Relaxed crystal structures

CaZrTeO6 (P321), relaxed in r2SCAN:
{"group": "P321", "cell": {"a": 9.001, "c": 4.927}, "sites": [["Zr", "3e", 0.3674, 0, 0], ["Ca", "3f", 0.7106, 0, 0.5], ["Te", "1a", 0, 0, 0], ["Te", "2d", "1/3", "2/3", 0.497], ["O", "6g", 0.1293, 0.9248, 0.7876], ["O", "6g", 0.4317, 0.563, 0.7285], ["O", "6g", 0.2515, 0.7849, 0.2717]]}

Ca2La2O3Te2 (I4/mmm), relaxed in r2SCAN:
{"group": "I4/mmm", "cell": {"a": 4.434, "c": 20.619}, "sites": [["La", "4e", 0, 0, 0.301], ["Ca", "4c", 0, 0.5, 0], ["Te", "4e", 0, 0, 0.1109], ["O", "4d", 0, 0.5, 0.25], ["O", "2b", 0, 0, 0.5]]}

Ca2ZrTeO6 (P21), relaxed in r2SCAN:
{"group": "P2_1", "cell": {"a": 5.605, "b": 5.749, "c": 8.552, "beta": 88.77}, "sites": [["Te", "2a", 0.7656, 0.073, 0.7328], ["Zr", "2a", 0.7601, 0.0576, 0.2495], ["Ca", "2a", 0.728, 0.598, -0.0203], ["Ca", "2a", 0.7623, 0.5106, 0.5088], ["O", "2a", 0.8969, 0.9462, 0.0538], ["O", "2a", 0.6447, 0.0745, 0.5228], ["O", "2a", 0.0324, 0.2638, 0.6522], ["O", "2a", 0.4209, 0.8412, 0.8276], ["O", "2a", 0.5661, 0.3828, 0.7621], ["O", "2a", 0.9593, 0.7717, 0.6767]]}

Ca2ZrTeO6 (R3), relaxed in r2SCAN:
{"group": "R3", "cell": {"a": 5.788, "c": 14.189}, "sites": [["Te", "3a", 0, 0, 0.98], ["Zr", "3a", 0, 0, 0.4802], ["Ca", "3a", 0, 0, 0.2614], ["Ca", "3a", 0, 0, 0.7562], ["O", "9b", 0.9432, 0.6918, 0.8918], ["O", "9b", 0.0702, 0.3804, 0.0559]]}

Ca4Zr5Te4O26 (C2), relaxed in r2SCAN:
{"group": "C2", "cell": {"a": 5.197, "b": 39.587, "c": 5.06, "beta": 90.9}, "sites": [["Ca", "2a", 0, 0, 0], ["Ca", "2a", 0, 0.3969, 0], ["Ca", "2b", 0, 0.225, 0.5], ["Ca", "2b", 0, 0.8469, 0.5], ["Zr", "2a", 0, 0.1464, 0], ["Zr", "2a", 0, 0.5541, 0], ["Zr", "2a", 0, 0.6924, 0], ["Zr", "2b", 0, 0.0722, 0.5], ["Zr", "2b", 0, 0.6245, 0.5], ["Te", "2a", 0, 0.3137, 0], ["Te", "2a", 0, 0.771, 0], ["Te", "2b", 0, 0.4755, 0.5], ["Te", "2b", 0, 0.929, 0.5], ["O", "4c", 0.1257, 0.7371, 0.7775], ["O", "4c", 0.1332, 0.3461, 0.7776], ["O", "4c", 0.1329, 0.5059, 0.7449], ["O", "4c", 0.1351, 0.8966, 0.7248], ["O", "4c", 0.171, 0.1868, 0.7881], ["O", "4c", 0.1734, 0.6565, 0.7647], ["O", "4c", 0.1744, 0.5829, 0.7279], ["O", "4c", 0.1767, 0.1145, 0.7237], ["O", "4c", 0.1777, 0.8063, 0.7913], ["O", "4c", 0.1787, 0.2768, 0.7956], ["O", "4c", 0.1796, 0.0429, 0.7748], ["O", "4c", 0.1868, 0.4378, 0.7091], ["O", "4c", 0.1886, 0.9654, 0.7005]]}

CaZrTeO6 (Pna21), relaxed in r2SCAN:
{"group": "Pna2_1", "cell": {"a": 11.201, "b": 5.43, "c": 7.559}, "sites": [["Ca", "4a", 0.0414, 0.5434, 0.25], ["Te", "4a", 0.1331, 0.0472, 0.9975], ["Zr", "4a", 0.1493, 0.0501, 0.5033], ["O", "4a", 0.984, 0.2258, 0.0405], ["O", "4a", 0.0286, 0.7682, 0.9579], ["O", "4a", 0.2079, 0.3498, 0.0669], ["O", "4a", 0.2823, 0.8933, 0.9428], ["O", "4a", 0.1436, 0.937, 0.2382], ["O", "4a", 0.121, 0.1651, 0.761]]}

CaZrTeO6 (Pc), relaxed in r2SCAN:
{"group": "Pn", "cell": {"a": 5.445, "b": 5.578, "c": 7.796, "beta": 89.94}, "sites": [["Te", "2a", 0, 0.754, 0], ["Zr", "2a", -0.0007, 0.7614, 0.4991], ["Ca", "2a", 0.9888, 0.3046, 0.2504], ["O", "2a", 0.0684, 0.73, 0.2398], ["O", "2a", 0.9126, 0.7664, 0.7615], ["O", "2a", 0.2874, 0.9412, 0.9534], ["O", "2a", 0.7283, 0.5404, 0.0338], ["O", "2a", 0.8147, 0.0374, 0.0458], ["O", "2a", 0.2093, 0.4785, 0.965]]}
